Relaxed structures: P42/nmc HfO2(001) on Amm2 KNbO3(100)

5 cells of HfO2(001) on 4 of KNbO3(100), with [2-10] along [011]; the film is strained by +1.2% and +0.8% in the plane and −0.2% along its normal. The learned potential PET-MAD placed the film on the substrate, for up to three pairs of terminations. DFT then relaxed up to 6 Å on each side of the interface, with the rest of the substrate held and the rest of the film rigid, and the same atoms of each slab alone.

The interface (35 Hf, 20 K, 20 Nb and 130 O atoms), relaxed in r2SCAN+rVV10:
205
Lattice="-8.0501 0 0 -0.0258 -8.0501 0 0 0 53.76" pbc="T T F"
K -3.99 -7.989 6.848
K -8.002 -3.964 6.848
O -5.965 -5.952 6.945
O -1.927 -1.927 6.945
Nb -6.093 -6.073 8.699
Nb -2.054 -2.047 8.699
O -5.958 -8.027 8.824
O -1.975 -7.903 8.839
O -3.893 -5.981 8.84
O -8.043 -5.935 8.82
O -1.92 -4.003 8.824
O -5.987 -3.878 8.839
O -7.905 -1.956 8.84
O -4.005 -1.91 8.82
Nb -2.031 -6.039 9.112
Nb -6.043 -2.014 9.112
K -8.072 -8.049 10.906
K -4.042 -8.042 10.934
K -8.054 -4.017 10.934
K -4.034 -4.024 10.906
O -5.99 -5.972 11.011
O -1.965 -5.973 10.953
O -5.977 -1.948 10.953
O -1.952 -1.947 11.011
O -6.017 -7.986 12.954
O -1.992 -7.986 12.954
Nb -6.124 -6.105 12.954
Nb -2.099 -6.105 12.954
O -8.005 -5.991 12.954
O -3.98 -5.991 12.954
O -6.004 -3.961 12.954
O -1.979 -3.961 12.954
Nb -6.112 -2.08 12.954
Nb -2.086 -2.08 12.954
O -7.992 -1.966 12.954
O -3.967 -1.966 12.954
O -5.995 -5.976 14.936
O -1.97 -5.976 14.936
K -4.051 -4.037 14.936
K -0.025 -4.037 14.936
O -5.982 -1.951 14.936
O -1.957 -1.951 14.936
K -4.038 -0.013 14.936
K -0.013 -0.013 14.936
O -6.017 -7.986 16.919
O -1.992 -7.986 16.919
Nb -6.124 -6.105 16.919
Nb -2.099 -6.105 16.919
O -8.005 -5.991 16.919
O -3.98 -5.991 16.919
O -6.004 -3.961 16.919
O -1.979 -3.961 16.919
Nb -6.112 -2.08 16.919
Nb -2.086 -2.08 16.919
O -7.992 -1.966 16.919
O -3.967 -1.966 16.919
O -5.995 -5.976 18.902
O -1.97 -5.976 18.902
K -4.051 -4.037 18.902
K -0.025 -4.037 18.902
O -5.982 -1.951 18.902
O -1.957 -1.951 18.902
K -4.038 -0.013 18.902
K -0.013 -0.013 18.902
O -6.017 -7.986 20.884
O -1.992 -7.986 20.884
Nb -6.124 -6.105 20.884
Nb -2.099 -6.105 20.884
O -8.005 -5.991 20.884
O -3.98 -5.991 20.884
O -6.004 -3.961 20.884
O -1.979 -3.961 20.884
Nb -6.112 -2.08 20.884
Nb -2.086 -2.08 20.884
O -7.992 -1.966 20.884
O -3.967 -1.966 20.884
O -1.972 -5.978 22.84
K -8.068 -8.042 22.905
K -4.05 -8.046 22.934
O -6.039 -5.968 22.893
K -4.035 -4.02 22.899
K -0.013 -4.028 22.936
O -1.924 -1.964 22.889
O -5.985 -1.947 22.855
Nb -6.056 -6.028 24.733
Nb -2.009 -2.017 24.728
O -4.049 -5.941 24.94
O -3.879 -1.966 24.938
O -1.937 -8.037 24.993
O -6.032 -7.904 24.977
O -7.957 -5.98 25.044
O -5.974 -3.988 25.019
O -1.963 -3.899 24.999
Nb -2.053 -6.072 25.122
Nb -6.064 -2.024 25.128
O -8.023 -1.92 25.068
K -3.985 -3.973 26.83
K -8.038 -8.001 26.943
O -2.133 -6.016 26.891
O -5.812 -1.869 26.887
O -5.55 -4.901 29.21
O -2.481 -3.26 29.174
O -7.426 -1.591 29.207
O -4.018 -0.072 29.238
O -0.651 -6.607 29.294
Hf -5.719 -0.934 29.999
Hf -2.465 -7.325 30.082
Hf -0.904 -2.516 30.12
Hf -7.209 -5.718 30.177
Hf -4.036 -4.106 30.184
O -6.224 -7.285 30.987
O -2.998 -5.617 31.022
O -7.908 -3.999 30.994
O -4.72 -2.387 30.974
O -1.477 -0.798 31.002
O -3.593 -7.884 31.902
O -0.318 -6.285 31.932
O -5.253 -4.712 31.899
O -2.081 -3.108 31.889
O -6.874 -1.498 31.863
Hf -7.372 -7.818 32.826
Hf -4.166 -6.187 32.843
Hf -0.955 -4.568 32.834
Hf -5.793 -2.941 32.824
Hf -2.55 -1.331 32.836
O -5.802 -6.999 33.805
O -2.584 -5.381 33.808
O -7.421 -3.756 33.794
O -4.199 -2.146 33.783
O -0.952 -0.54 33.795
O -3.379 -7.789 34.42
O -0.163 -6.155 34.435
O -4.983 -4.558 34.42
O -1.761 -2.943 34.415
O -6.581 -1.346 34.407
Hf -1.768 -6.98 35.412
Hf -6.593 -5.37 35.412
Hf -3.368 -3.76 35.412
Hf -0.143 -2.15 35.412
Hf -4.968 -0.54 35.412
O -5.791 -6.979 36.44
O -2.566 -5.369 36.44
O -7.391 -3.759 36.44
O -4.166 -2.149 36.44
O -0.94 -0.539 36.44
O -3.378 -7.786 36.956
O -0.153 -6.176 36.956
O -4.978 -4.566 36.956
O -1.753 -2.956 36.956
O -6.578 -1.346 36.956
Hf -7.405 -7.786 37.983
Hf -4.18 -6.176 37.983
Hf -0.954 -4.566 37.983
Hf -5.779 -2.956 37.983
Hf -2.554 -1.346 37.983
O -5.791 -6.982 39.009
O -2.566 -5.372 39.009
O -7.391 -3.762 39.009
O -4.166 -2.152 39.009
O -0.94 -0.542 39.009
O -3.379 -7.788 39.527
O -0.154 -6.178 39.527
O -4.979 -4.568 39.527
O -1.754 -2.958 39.527
O -6.578 -1.348 39.527
Hf -1.768 -6.98 40.551
Hf -6.593 -5.37 40.551
Hf -3.368 -3.76 40.551
Hf -0.143 -2.15 40.551
Hf -4.968 -0.54 40.551
O -5.783 -6.976 41.553
O -2.558 -5.366 41.553
O -7.383 -3.756 41.553
O -4.158 -2.146 41.553
O -0.933 -0.536 41.553
O -3.377 -7.786 42.168
O -0.152 -6.176 42.168
O -4.977 -4.566 42.168
O -1.752 -2.956 42.168
O -6.577 -1.346 42.168
Hf -7.426 -7.796 43.155
Hf -4.201 -6.186 43.155
Hf -0.976 -4.576 43.155
Hf -5.801 -2.966 43.155
Hf -2.576 -1.356 43.155
O -5.805 -7.001 44.111
O -2.58 -5.391 44.111
O -7.405 -3.781 44.111
O -4.179 -2.171 44.111
O -0.954 -0.561 44.111
O -3.393 -7.809 44.865
O -0.167 -6.199 44.865
O -4.992 -4.588 44.865
O -1.767 -2.978 44.865
O -6.592 -1.368 44.865
Hf -1.783 -7.001 45.777
Hf -6.608 -5.391 45.777
Hf -3.382 -3.781 45.777
Hf -0.157 -2.171 45.777
Hf -4.982 -0.561 45.777
O -5.808 -7.001 46.707
O -2.583 -5.391 46.707
O -7.407 -3.781 46.707
O -4.182 -2.171 46.707
O -0.957 -0.561 46.707

The strained slab of P42/nmc HfO2(001) alone (35 Hf and 70 O atoms), relaxed in r2SCAN+rVV10:
105
Lattice="-8.0501 0 0 -0.0258 -8.0501 0 0 0 30.72" pbc="T T F"
O -0.856 -6.514 6.622
O -5.681 -4.904 6.622
O -2.456 -3.294 6.622
O -7.281 -1.684 6.622
O -4.056 -0.074 6.622
Hf -2.511 -7.34 7.518
Hf -7.336 -5.73 7.518
Hf -4.111 -4.12 7.519
Hf -0.886 -2.51 7.518
Hf -5.711 -0.9 7.518
O -6.327 -7.236 8.404
O -3.102 -5.625 8.404
O -7.927 -4.016 8.404
O -4.701 -2.405 8.404
O -1.477 -0.795 8.404
O -3.678 -7.921 9.3
O -0.453 -6.311 9.3
O -5.277 -4.7 9.3
O -2.052 -3.091 9.3
O -6.878 -1.481 9.3
Hf -7.447 -7.792 10.236
Hf -4.222 -6.181 10.236
Hf -0.997 -4.572 10.236
Hf -5.821 -2.961 10.236
Hf -2.596 -1.351 10.236
O -5.851 -7.01 11.201
O -2.625 -5.4 11.201
O -7.45 -3.79 11.201
O -4.225 -2.18 11.201
O -1 -0.57 11.201
O -3.423 -7.806 11.825
O -0.198 -6.196 11.825
O -5.023 -4.586 11.825
O -1.798 -2.976 11.825
O -6.623 -1.366 11.825
Hf -1.823 -6.978 12.818
Hf -6.648 -5.368 12.818
Hf -3.423 -3.758 12.818
Hf -0.198 -2.148 12.818
Hf -5.023 -0.538 12.818
O -5.846 -6.977 13.845
O -2.621 -5.367 13.845
O -7.446 -3.757 13.845
O -4.221 -2.147 13.845
O -0.996 -0.537 13.845
O -3.433 -7.784 14.362
O -0.208 -6.174 14.362
O -5.033 -4.564 14.362
O -1.808 -2.954 14.362
O -6.633 -1.344 14.362
Hf -7.46 -7.784 15.389
Hf -4.235 -6.174 15.389
Hf -1.01 -4.564 15.389
Hf -5.834 -2.954 15.389
Hf -2.609 -1.344 15.389
O -5.846 -6.979 16.415
O -2.621 -5.369 16.415
O -7.446 -3.759 16.415
O -4.221 -2.149 16.415
O -0.995 -0.539 16.415
O -3.434 -7.785 16.932
O -0.209 -6.175 16.932
O -5.034 -4.565 16.932
O -1.809 -2.955 16.932
O -6.633 -1.345 16.932
Hf -1.823 -6.978 17.957
Hf -6.648 -5.368 17.957
Hf -3.423 -3.758 17.957
Hf -0.198 -2.148 17.957
Hf -5.023 -0.538 17.957
O -5.838 -6.973 18.958
O -2.613 -5.364 18.958
O -7.438 -3.753 18.958
O -4.213 -2.143 18.958
O -0.988 -0.533 18.958
O -3.432 -7.783 19.574
O -0.207 -6.173 19.574
O -5.032 -4.563 19.574
O -1.807 -2.953 19.574
O -6.632 -1.343 19.574
Hf -7.481 -7.794 20.56
Hf -4.256 -6.184 20.56
Hf -1.031 -4.574 20.56
Hf -5.856 -2.964 20.56
Hf -2.631 -1.354 20.56
O -5.86 -6.998 21.516
O -2.635 -5.388 21.516
O -7.46 -3.778 21.516
O -4.234 -2.168 21.516
O -1.009 -0.558 21.516
O -3.448 -7.806 22.271
O -0.223 -6.196 22.271
O -5.047 -4.586 22.271
O -1.822 -2.976 22.271
O -6.647 -1.366 22.271
Hf -1.838 -6.998 23.183
Hf -6.663 -5.388 23.183
Hf -3.438 -3.778 23.183
Hf -0.212 -2.168 23.183
Hf -5.037 -0.558 23.183
O -5.863 -6.999 24.113
O -2.638 -5.389 24.113
O -7.463 -3.779 24.113
O -4.237 -2.169 24.113
O -1.012 -0.559 24.113
